Relaxed surfaces of Li4CdHgSn2S8 (Pm)

Miller indices refer to the conventional cell with roughly a = 7.0 Å, b = 8.0 Å, c = 6.5 Å, beta = 90.0°. A slab's termination, or an adsorbate's site, needn't be the most stable one. Unless it was free, the lattice is the bulk crystal's, which may come from another functional.

A (100) slab (2 Cd, 2 Hg, 8 Li, 16 S and 4 Sn atoms), relaxed in r2SCAN+rVV10 with the first 16 atoms held:
32
Lattice="6.5179 0 0 0 7.9723 0 0 0 25.9949" pbc="T T F"
S 3.926 3.986 10.647
Hg 6.485 3.986 10.623
Sn 6.491 0 10.704
S 4.092 0 10.818
Li 3.249 2 11.829
Li 3.249 5.972 11.829
S 0.824 1.914 11.881
S 0.824 6.058 11.881
S 4.072 2.063 14.114
S 4.072 5.91 14.114
Li 6.492 1.977 14.159
Li 6.492 5.995 14.159
S 0.823 3.986 15.143
S 0.685 0 15.343
Sn 3.222 3.986 15.275
Cd 3.232 0 15.354
S 4.015 2.06 7.11
S 4.015 5.912 7.11
Li 6.348 1.999 7.497
Li 6.348 5.974 7.497
S 0.851 3.986 8.219
Sn 3.276 3.986 8.318
S 0.717 0 8.421
Cd 3.304 0 8.404
Hg 0.072 3.986 17.59
S 3.945 3.986 17.561
S 4.078 0 17.744
Sn 6.502 0 17.654
Li 3.066 1.99 18.49
Li 3.066 5.982 18.49
S 0.725 1.908 18.898
S 0.725 6.064 18.898

A (210) slab (4 Cd, 4 Hg, 16 Li, 32 S and 8 Sn atoms), relaxed in r2SCAN+rVV10 with the first 28 atoms held:
64
Lattice="6.5179 0 0 -0.0131 17.3831 0 0 0 28.1502" pbc="T T F"
Li 3.249 0.46 11.42
S 0.824 0.559 11.434
S 4.072 5.097 11.898
Li 6.492 5.036 11.973
S 0.823 7.271 12.076
Sn 3.222 7.323 12.196
Sn 6.478 11.917 12.767
S 4.079 11.962 12.872
Li 3.236 14.2 13.002
S 0.811 14.142 13.084
S 4.072 1.313 13.541
Li 6.492 1.409 13.548
S 0.685 3.694 13.847
Cd 3.232 3.699 13.857
S 3.913 8.238 14.303
Hg 6.472 8.228 14.281
Li 3.236 10.53 14.596
S 0.811 10.63 14.609
Li 6.479 15.107 15.148
S 4.059 15.167 15.073
S 0.81 17.342 15.251
Sn 3.222 0.011 15.372
Sn 6.478 4.604 15.942
S 4.079 4.65 16.047
Li 3.236 6.887 16.178
S 0.811 6.829 16.26
S 4.059 11.383 16.717
Li 6.479 11.479 16.723
S 3.992 15.808 7.137
S 0.658 1.032 7.489
Li 6.315 16.208 7.528
Cd 3.006 0.493 8.033
S 3.988 12.247 8.638
S 0.818 14.557 8.894
Li 6.321 12.44 9.028
Sn 3.238 14.471 8.991
Sn 0.01 1.971 9.615
S 4.089 1.953 9.702
S 0.71 4.186 9.843
Li 3.04 4.085 10.001
S 3.989 8.543 10.285
Li 6.33 8.775 10.592
Cd 3.283 10.928 10.694
S 0.697 10.99 10.677
S 3.9 15.514 11.067
Hg 6.468 15.575 11.122
Cd 3.224 13.751 17.026
S 0.667 13.804 17.075
Hg 0.072 1.014 17.448
S 3.944 0.935 17.465
Li 3.078 3.156 17.558
S 0.726 3.413 17.88
Li 6.269 7.846 18.143
S 3.943 7.738 18.308
S 0.806 9.973 18.43
Sn 3.248 9.956 18.517
Sn 6.482 14.83 19.14
Li 3.049 16.871 19.121
S 4.06 14.741 19.234
S 0.707 17.053 19.531
Hg 6.227 11.439 20.112
Li 3.056 13.097 20.631
S 3.879 10.878 20.662
S 0.724 13.509 21.012

A (110) slab (2 Cd, 2 Hg, 8 Li, 16 S and 4 Sn atoms), relaxed in r2SCAN+rVV10 with the first 12 atoms held:
32
Lattice="6.5179 0 0 -0.0131 10.5594 0 0 0 23.9035" pbc="T T F"
S 4.072 6.833 10.137
Li 6.492 6.798 10.227
Li 3.249 2.267 11.076
S 0.824 2.366 11.059
Hg 6.472 10.536 11.468
S 3.913 10.552 11.486
S 0.685 6.082 12.418
Cd 3.232 6.089 12.426
S 4.072 3.718 12.842
Li 6.492 3.812 12.82
Li 3.236 9.828 13.681
S 0.811 9.797 13.776
S 0.638 1.671 7.129
S 3.989 9.667 7.582
Cd 2.994 1.353 7.77
Li 6.327 10.117 7.821
S 0.706 5.359 8.457
Li 3.032 5.298 8.629
Sn 0.009 3.175 8.912
S 4.087 3.193 8.992
S 0.814 8.972 9.642
Sn 3.219 9.025 9.767
Sn 6.478 7.599 14.128
S 4.073 7.64 14.241
S 0.815 2.871 14.895
Sn 3.255 2.892 14.979
Li 6.275 0.773 15.269
S 3.952 0.713 15.449
Hg 6.219 4.726 16.115
Li 3.083 6.524 16.093
S 0.737 6.971 16.32
S 3.867 4.391 16.779

A (320) slab (6 Cd, 6 Hg, 24 Li, 48 S and 12 Sn atoms), relaxed in r2SCAN+rVV10 with the first 62 atoms held:
96
Lattice="6.5179 0 0 -0.0263 27.6367 0 0 0 28.3563" pbc="T T F"
S 4.072 5.816 11.119
S 3.9 26.481 11.15
Hg 6.459 26.469 11.129
Li 3.249 1.155 11.178
S 0.824 1.256 11.179
Li 6.492 5.765 11.201
Sn 3.222 8.062 11.16
Sn 6.478 12.691 11.199
Li 3.236 14.986 11.171
S 4.059 19.514 11.189
Li 6.479 19.61 11.185
S 0.672 21.915 11.219
Cd 3.219 21.921 11.229
S 4.079 12.749 11.298
S 0.811 14.938 11.258
S 0.81 18.366 13.044
S 3.913 9.213 13.147
Hg 6.472 9.201 13.126
S 4.059 16.185 13.117
S 4.072 2.246 13.186
Li 6.492 2.342 13.182
S 0.685 4.647 13.217
Cd 3.232 4.653 13.226
Li 3.236 11.524 13.175
S 0.811 11.624 13.177
Li 6.479 16.134 13.198
Sn 3.209 18.431 13.157
Sn 6.465 23.06 13.196
Li 3.223 25.355 13.168
S 4.066 23.117 13.295
S 0.798 25.307 13.256
S 0.823 1.098 15.041
S 3.9 19.582 15.145
Hg 6.459 19.57 15.124
S 4.046 26.554 15.114
Sn 3.222 1.163 15.154
Sn 6.478 5.792 15.194
Li 3.236 8.087 15.165
S 4.059 12.615 15.184
Li 6.479 12.711 15.179
S 0.672 15.016 15.214
Cd 3.219 15.021 15.223
Li 3.223 21.893 15.172
S 0.798 21.993 15.174
Li 6.466 26.502 15.195
S 4.079 5.849 15.293
S 0.811 8.039 15.253
S 0.81 11.466 17.038
S 3.913 2.314 17.142
Hg 6.472 2.302 17.121
S 4.059 9.286 17.111
Li 3.236 4.625 17.17
S 0.811 4.725 17.172
Li 6.479 9.234 17.193
Sn 3.209 11.532 17.152
Sn 6.465 16.161 17.191
Li 3.223 18.456 17.163
S 4.046 22.984 17.181
Li 6.466 23.08 17.177
S 0.659 25.385 17.211
Cd 3.206 25.39 17.221
S 0.798 18.407 17.25
S 0.656 1.315 7.198
S 3.997 26.333 7.183
Li 6.319 26.766 7.499
Cd 3.001 0.854 7.799
S 0.824 25.268 9.029
S 3.985 9.058 9.11
S 0.607 11.616 9.136
S 3.987 22.979 9.057
Sn 0.014 2.465 9.223
S 0.708 4.693 9.18
Sn 3.246 25.229 9.182
S 4.092 2.461 9.318
Li 3.035 4.603 9.354
Li 6.332 9.402 9.404
Li 6.317 23.191 9.429
Cd 2.963 11.223 9.712
S 0.817 8.013 11.033
S 4.06 16.199 17.303
Hg 6.186 13.004 18.622
Li 3.063 1.035 18.943
Li 3.071 14.833 18.964
Li 6.251 19.625 19
S 0.793 21.761 19.027
Sn 3.233 21.759 19.122
S 3.835 12.604 19.228
S 0.716 15.171 19.247
S 3.929 19.532 19.182
Sn 6.484 26.626 19.167
S 0.726 1.243 19.319
S 4.061 26.581 19.305
Hg 6.197 23.378 20.553
Li 3.056 25.101 20.872
S 3.856 22.899 21.166
S 0.724 25.536 21.179

A (010) slab (2 Cd, 2 Hg, 8 Li, 16 S and 4 Sn atoms), relaxed in r2SCAN+rVV10 with the first 12 atoms held:
32
Lattice="6.5179 0 0 -0.0131 6.924 0 0 0 30.3475" pbc="T T F"
S 0.836 2.151 13.176
Sn 3.235 2.282 13.176
S 3.926 4.578 13.176
Hg 6.485 4.554 13.176
S 4.085 1.121 15.1
Li 6.505 1.166 15.185
S 0.824 5.812 15.248
Li 3.249 5.761 15.162
S 0.698 2.351 17.163
Cd 3.245 2.361 17.163
Sn 6.491 4.635 17.163
S 4.092 4.749 17.163
Li 2.914 5.631 7.249
S 0.656 5.95 7.175
S 0.61 2.393 9.024
Sn 0.018 4.737 9.046
S 4.077 4.826 9.116
Cd 2.947 2.697 9.659
Li 0.031 1.212 11.066
S 0.784 5.807 11.105
S 4.097 1.156 11.233
Li 3.21 5.805 11.17
S 0.837 5.772 19.103
S 4.038 1.12 19.223
Li 6.461 1.125 19.162
Li 3.292 5.713 19.27
Hg 6.134 4.242 20.668
S 0.8 2.103 21.21
Sn 3.256 2.169 21.284
S 3.817 4.533 21.332
Li 6.153 1.276 23.07
S 3.892 0.961 23.155

A (100) slab (3 Cd, 3 Hg, 12 Li, 24 S and 6 Sn atoms), relaxed in r2SCAN+rVV10 with the first 16 atoms held:
48
Lattice="6.5179 0 0 0 7.9723 0 0 0 32.919" pbc="T T F"
S 4.072 2.063 14.114
S 4.072 5.91 14.114
Li 6.492 1.977 14.159
Li 6.492 5.995 14.159
S 0.823 3.986 15.143
S 0.685 0 15.343
Sn 3.222 3.986 15.275
Cd 3.232 0 15.354
Hg 6.472 3.986 17.547
Sn 6.478 0 17.628
S 3.913 3.986 17.571
S 4.079 0 17.742
S 0.811 1.914 18.805
Li 3.236 2 18.753
Li 3.236 5.972 18.753
S 0.811 6.058 18.805
S 4.006 2.052 7.09
S 4.006 5.92 7.09
Li 6.34 1.988 7.506
Li 6.34 5.985 7.506
S 0.838 3.986 8.213
Sn 3.263 3.986 8.28
S 0.715 0 8.448
Cd 3.302 0 8.404
S 3.918 3.986 10.605
Hg 6.467 3.986 10.624
Sn 6.494 0 10.737
S 4.098 0 10.823
Li 3.26 2.013 11.815
Li 3.26 5.959 11.815
S 0.831 1.924 11.888
S 0.831 6.048 11.888
S 4.069 2.058 21.028
S 4.069 5.915 21.028
Li 6.493 1.964 21.1
Li 6.493 6.009 21.1
S 0.819 3.986 22.064
Sn 3.218 3.986 22.175
S 0.674 0 22.311
Cd 3.22 0 22.268
Hg 0.07 3.986 24.515
S 3.94 3.986 24.465
Sn 6.486 0 24.616
S 4.062 0 24.668
Li 3.051 1.996 25.406
Li 3.051 5.976 25.406
S 0.711 1.916 25.845
S 0.711 6.056 25.845
